Relaxed surfaces of ThW6Br14S20N2H8 (P-1)

Miller indices refer to the conventional cell with roughly a = 9.5 Å, b = 9.5 Å, c = 15.7 Å, alpha = 100.3°, beta = 92.3°, gamma = 120.0°. A slab's termination, or an adsorbate's site, needn't be the most stable one. Unless it was free, the lattice is the bulk crystal's, which may come from another functional.

A (001) slab (14 Br, 8 H, 2 N, 20 S, 1 Th and 6 W atoms), relaxed in r2SCAN+rVV10 with the first 27 atoms held:
51
Lattice="9.3035 0 0 4.6323 8.4041 0 0 0 31.3633" pbc="T T F"
S 7.601 1.338 12.271
S 3.012 2.757 12.347
S 6.516 6.373 12.285
W 4.641 7.964 12.425
W 2.579 0.332 12.516
W 9.914 2.17 12.456
Br 12.498 6.063 13.727
Br 9.06 4.39 13.847
Br 4.803 0.004 14.057
S 8.533 1.084 14.088
S 2.284 2.054 14.146
S 6.198 7.29 14.118
Br 5.712 3.453 14.797
Th 10.346 6.229 15.545
Br 1.045 0.601 16.293
S 4.473 2.001 16.943
S 7.528 2.971 17.002
Br 11.257 4.05 17.032
S 5.191 5.169 16.972
Br 11.633 8.068 17.243
Br 8.195 6.395 17.363
W 6.147 1.884 18.634
W 4.178 3.722 18.573
S 3.745 1.297 18.742
W 6.748 4.495 18.664
S 8.46 2.717 18.819
S 4.873 6.086 18.804
H 10.2 6.238 7.812
N 10.239 6.259 8.824
H 10.071 5.32 9.239
H 11.164 6.579 9.174
H 9.535 6.907 9.23
Br 3.662 6.593 10.412
Br 9.221 3.767 10.504
Br 4.405 0.102 10.673
S 1.127 0.701 10.69
S 5.628 3.358 20.404
Br 2.345 4.077 20.385
Br 6.6 0.203 20.552
Br 7.937 5.689 20.662
H 11.019 5.74 21.657
H 9.811 6.795 22.111
S 2.746 1.517 22.465
N 10.609 6.26 22.465
S 5.659 7.174 22.452
S 8.815 1.655 22.579
H 11.321 6.898 22.84
H 10.302 5.577 23.154
S 7.331 8.053 23.328
S 10.489 2.472 23.462
S 13.449 8.169 23.457

A (001) slab (14 Br, 8 H, 2 N, 20 S, 1 Th and 6 W atoms), relaxed in r2SCAN+rVV10 with the first 19 atoms held:
51
Lattice="9.3035 0 0 4.6323 8.4041 0 0 0 30.3197" pbc="T T F"
Br 9.136 4.652 12.37
Br 5.806 1.606 12.468
Br 5.439 6.14 12.699
S 11.487 6.931 12.66
S 2.927 4.198 14.229
S 8.643 7.567 14.215
S 8.726 0.582 14.291
W 10.355 5.789 14.369
W 10.956 8.4 14.4
W 3.622 6.562 14.46
Br 8.908 3.889 15.67
Br 5.47 2.216 15.79
Br 5.846 6.233 16.001
S 9.576 7.313 16.032
S 11.912 5.115 16.062
S 12.63 8.283 16.09
Br 2.122 1.279 16.741
Th 6.757 4.055 17.489
Br 11.391 6.831 18.236
Br 8.059 5.178 7.923
H 9.682 5.908 8.947
H 11.358 5.979 9.362
S 3.467 1.957 9.502
S 6.327 7.687 9.544
S 9.561 2.181 9.632
H 6.952 4.395 9.564
N 10.422 6.248 9.645
H 10.352 7.258 9.754
H 5.684 3.339 10.046
S 3.369 0.102 10.433
N 6.439 3.944 10.375
S 0.181 0.325 10.536
S 1.973 2.995 10.49
H 10.196 5.806 10.551
H 7.089 3.373 10.92
H 6.046 4.653 11.011
S 3.988 0.813 18.92
S 10.89 3.049 18.884
Br 7.683 1.92 19.039
Br 8.054 5.898 19.15
S 5.523 8.252 19.059
Br 4.761 4.315 19.627
W 3.2 2.4 20.506
W 9.967 1.653 20.647
S 10.68 4.023 20.738
W 7.284 8.211 20.689
S 4.955 0.694 20.774
S 4.861 7.627 20.913
S 2.254 1.404 22.396
Br 8.258 2.133 22.439
Br 7.833 6.574 22.515

A (1-10) slab (28 Br, 16 H, 4 N, 40 S, 2 Th and 12 W atoms), relaxed in r2SCAN+rVV10 with the first 69 atoms held:
102
Lattice="9.3035 0 0 -3.5895 14.956 0 0 0 35.0921" pbc="T T F"
S -3.067 14.612 12.13
H 4.503 8.95 12.361
Br 2.52 2.997 12.543
S -0.802 4.468 12.64
H 5.359 7.498 12.567
Br 2.292 6.373 12.819
Th 4.671 1.222 12.972
Br 3.461 11.027 13.125
S -2.749 12.932 13.304
H 0.394 9.902 13.377
Br 3.233 14.403 13.401
H 1.25 8.45 13.583
S -0.484 2.788 13.814
N 0.829 9.26 14.06
W 1.073 4.561 14.235
Br 5.989 6.264 14.339
H 1.545 9.773 14.578
H 0.128 8.924 14.719
Br 5.582 3.011 14.911
W 7.806 4.583 15.012
Br -0.205 14.765 15.039
S -0.059 6.418 15.115
S 5.448 9.658 15.292
Br 0.037 0.886 15.827
S 1.852 3.137 15.984
S 2.785 4.972 15.971
S 3.721 8.824 16.052
Br 0.13 11.566 16.125
S 6.887 8.751 16.449
W 0.472 4.91 16.822
S 3.051 13.52 16.872
S 8.102 3.221 16.952
S 5.912 0.446 17.307
S 7.373 5.102 17.387
W 0.649 13.712 17.437
S 3.537 9.871 17.81
Br 0.99 7.056 18.134
S 6.703 9.798 18.207
S 2.858 0.529 18.275
S -1.664 13.65 18.287
Br 4.674 2.78 18.432
S 4.976 8.965 18.967
S 1.18 12.204 19.143
Br 1.326 3.857 19.22
W 2.618 14.039 19.247
Br 8.432 0.655 19.347
H 0.993 9.698 19.54
H -0.424 8.849 19.681
Br 4.435 12.358 19.92
W 0.048 14.061 20.024
N 0.292 9.362 20.199
S 5.194 0.878 20.445
H -0.129 10.172 20.676
Br 7.191 4.219 20.858
H 0.727 8.72 20.882
S 3.869 5.69 20.955
Br 6.963 7.595 21.134
Th 0.039 2.444 21.287
Br -1.171 12.249 21.44
S 1.923 14.154 21.619
Br 2.19 0.669 21.715
H 5.065 11.124 21.692
H 5.921 9.672 21.898
S 4.187 4.01 22.128
N 5.5 10.482 22.375
W 5.744 5.783 22.549
Br 1.357 7.486 22.653
H 6.216 10.995 22.893
H 4.799 10.146 23.034
Br 4.574 11.672 6.907
S -1.636 12.345 8.503
S -2.369 14.274 8.961
W 5.265 12.591 9.082
S 2.951 12.451 9.943
S 3.877 14.336 9.921
Br -0.011 1.564 10.027
S 5.743 10.987 10.698
W -2.063 12.812 10.887
Br 5.913 2.583 10.96
Br 0.183 14.319 10.989
H 5.499 8.407 11.144
H 4.082 7.567 11.51
Br -0.332 10.942 11.454
W 4.66 12.858 11.682
N 4.867 8.105 11.883
Br 8.078 1.071 23.278
Br 0.948 4.191 23.357
W 3.16 5.786 23.357
S 4.62 7.647 23.518
Br 4.727 2.13 24.249
S -1.025 9.776 24.208
S 0.699 10.953 24.204
S 6.543 4.336 24.331
S 7.45 6.23 24.298
W 5.134 6.07 25.153
S 3.499 4.367 25.311
S 1.975 9.808 25.349
S 2.728 6.3 25.731
S -1.754 9.989 26.114
S -0.451 8.819 27.222
S 1.234 10.003 27.271
Br 5.809 6.882 27.385

A (-111) slab (28 Br, 16 H, 4 N, 40 S, 2 Th and 12 W atoms), relaxed in r2SCAN+rVV10 with the first 40 atoms held:
102
Lattice="9.3035 0 0 1.0817 18.1896 0 0 0 29.6712" pbc="T T F"
S 6.703 14.909 12.153
Br 5.582 7.365 12.325
S 2.785 9.594 12.371
Br 4.435 17.968 12.507
Br 6.822 3.505 12.61
S 0.841 2.153 13.196
S 1.852 7.968 13.221
W 9.775 9.928 13.156
S 4.976 14.514 13.21
Br 0.99 12.436 13.342
H 0.993 15.429 13.384
S 7.373 10.357 13.57
Br 7.05 0.377 13.908
Br 3.384 4.576 13.901
H 8.879 14.738 13.898
S 8.102 8.485 14.044
Br 9.34 5.894 14.11
N 9.595 15.431 14.124
H 9.174 16.369 14.178
H 5.065 17.68 14.647
H 10.03 15.172 15.025
H 5.921 16.483 15.493
N 5.5 17.422 15.547
S 5.912 6.178 15.627
Br 4.674 8.769 15.561
Br 1.326 10.087 15.77
Br 6.963 14.287 15.763
H 6.216 18.115 15.774
S 6.64 4.306 16.101
Br 3.72 2.227 16.329
H 4.799 17.424 16.287
S 9.038 0.149 16.461
W 4.239 4.735 16.516
S 2.858 6.695 16.45
S 3.869 12.51 16.475
Br 7.191 11.158 17.061
Br 1.357 14.884 17.165
S 1.925 5.069 17.3
Br 8.432 7.298 17.347
S 8.392 17.944 17.518
H 0.97 12.892 7.778
Br 9.308 3.723 8.586
H 1.375 11.442 8.62
Br 9.336 15.826 8.619
S 1.201 1.267 8.71
N 1.065 12.451 8.689
Br 2.233 9.425 8.83
Br 5.975 5.121 8.962
H 9.48 12.486 9.193
H 1.774 12.951 9.245
S 3.066 17.552 9.273
S 7.482 1.759 9.539
S 8.494 7.636 9.599
S 5.35 13.445 9.619
W 9.965 18.018 9.681
Br 2.498 6.282 10.117
Br 6.036 10.007 10.229
Br 3.752 2.371 10.359
S 6.559 0.117 10.478
S 3.657 13.033 10.736
S 9.248 10.521 10.941
W 1.07 8.449 10.985
S 6.852 13.172 11.007
W 1.546 0.958 11.106
Th 4.67 4.915 11.33
S 0.533 3.11 11.369
S 8.809 6.669 11.414
W 7.796 8.829 11.671
W 8.262 1.34 11.8
S 3.495 14.813 11.805
S 1.174 17.445 11.871
S 4.617 15.408 17.8
W 5.751 13.323 17.872
S 2.297 18.039 17.866
W 6.217 5.834 18
S 5.205 7.994 18.257
Th 9.343 9.748 18.342
S 4.177 11.553 18.302
W 3.164 13.705 18.565
S 7.162 1.491 18.664
S 4.765 4.142 18.73
W 3.64 6.214 18.686
S 1.053 1.63 18.935
S 7.454 14.546 19.193
Br 0.958 12.292 19.313
Br 7.978 4.656 19.442
Br 2.213 8.381 19.554
W 5.13 14.835 19.99
S 8.664 1.218 20.052
S 5.52 7.027 20.072
S 6.532 12.904 20.132
H 2.936 1.712 20.426
S 2.725 15.301 20.398
H 4.534 2.177 20.478
Br 8.038 9.542 20.709
Br 2.477 5.238 20.842
N 3.645 2.212 20.982
S 3.509 13.397 20.961
H 3.336 3.221 21.051
Br 4.706 10.94 21.085
Br 5.76 17.027 21.052
H 3.74 1.771 21.893

A (001) slab (28 Br, 16 H, 4 N, 40 S, 2 Th and 12 W atoms), relaxed in r2SCAN+rVV10 with the first 54 atoms held:
102
Lattice="9.3035 0 0 4.6323 8.4041 0 0 0 46.1603" pbc="T T F"
Br 5.712 3.453 14.797
Th 10.346 6.229 15.545
Br 1.045 0.601 16.293
S 4.473 2.001 16.943
S 7.528 2.971 17.002
Br 11.257 4.05 17.032
S 5.191 5.169 16.972
Br 11.633 8.068 17.243
Br 8.195 6.395 17.363
W 6.147 1.884 18.634
W 4.178 3.722 18.573
S 3.745 1.297 18.742
W 6.748 4.495 18.664
S 8.46 2.717 18.819
S 4.873 6.086 18.804
Br 2.361 4.144 20.334
S 5.616 3.353 20.374
Br 6.665 0.274 20.566
Br 7.967 5.632 20.663
H 11.034 5.718 21.813
H 9.883 6.887 22.115
S 5.98 7.576 22.333
S 3.259 1.694 22.488
N 10.599 6.3 22.547
S 9.396 2.077 22.618
H 6.925 4.574 22.607
H 5.803 3.381 22.91
H 11.3 6.903 22.976
N 6.504 3.984 23.339
H 10.178 5.71 23.28
S 7.707 8.207 23.269
S 9.212 0.185 23.399
S 1.82 2.708 23.553
H 7.22 3.397 23.771
H 6.069 4.566 24.073
Br 9.136 4.652 25.223
Br 5.806 1.606 25.321
S 11.487 6.931 25.513
Br 5.439 6.14 25.552
S 8.726 0.582 27.145
S 2.927 4.198 27.082
S 8.643 7.567 27.068
W 10.355 5.789 27.222
W 3.622 6.562 27.313
W 10.956 8.4 27.253
Br 8.908 3.889 28.524
Br 5.47 2.216 28.644
S 11.912 5.115 28.915
Br 5.846 6.233 28.854
S 9.576 7.313 28.885
S 12.63 8.283 28.943
Br 2.122 1.279 29.594
Th 6.757 4.055 30.342
Br 11.391 6.831 31.09
H 10.218 6.207 8.073
N 10.25 6.234 9.086
H 11.214 6.426 9.43
H 9.944 5.326 9.494
H 9.638 6.988 9.462
Br 3.83 6.349 10.446
Br 4.385 0.4 10.496
Br 8.949 3.673 10.476
S 1.075 0.681 10.605
S 7.558 1.106 12.204
S 2.854 2.9 12.242
S 6.738 6.418 12.206
W 2.599 0.436 12.39
W 9.807 2.116 12.386
W 4.733 7.862 12.372
Br 12.593 6.008 13.83
Br 9.038 4.365 13.853
Br 9.494 8.388 13.912
S 8.516 0.955 14.042
S 6.361 7.321 14.047
S 2.234 2.114 14.06
S 5.503 8.235 31.81
S 3.953 0.807 31.871
S 10.869 3.001 31.864
Br 7.632 1.917 31.966
Br 8.056 5.898 32.049
Br 4.583 4.243 32.147
W 9.895 1.531 33.489
W 3.156 2.33 33.549
W 7.194 8.111 33.505
S 4.788 7.501 33.62
S 4.884 0.544 33.708
S 10.563 3.916 33.715
S 2.07 1.168 35.295
Br 8.088 1.848 35.329
Br 7.666 6.4 35.387
Br 4.355 3.56 35.497
H 7.418 3.528 36.553
H 6.234 4.634 36.947
N 7.007 4.086 37.335
S 11.362 4.952 37.352
S 13.09 7.692 37.387
S 9.858 7.839 37.468
H 7.73 4.714 37.705
H 6.664 3.437 38.041
S 3.723 5.823 38.248
S 9.842 5.949 38.346
S 6.891 0.248 38.369
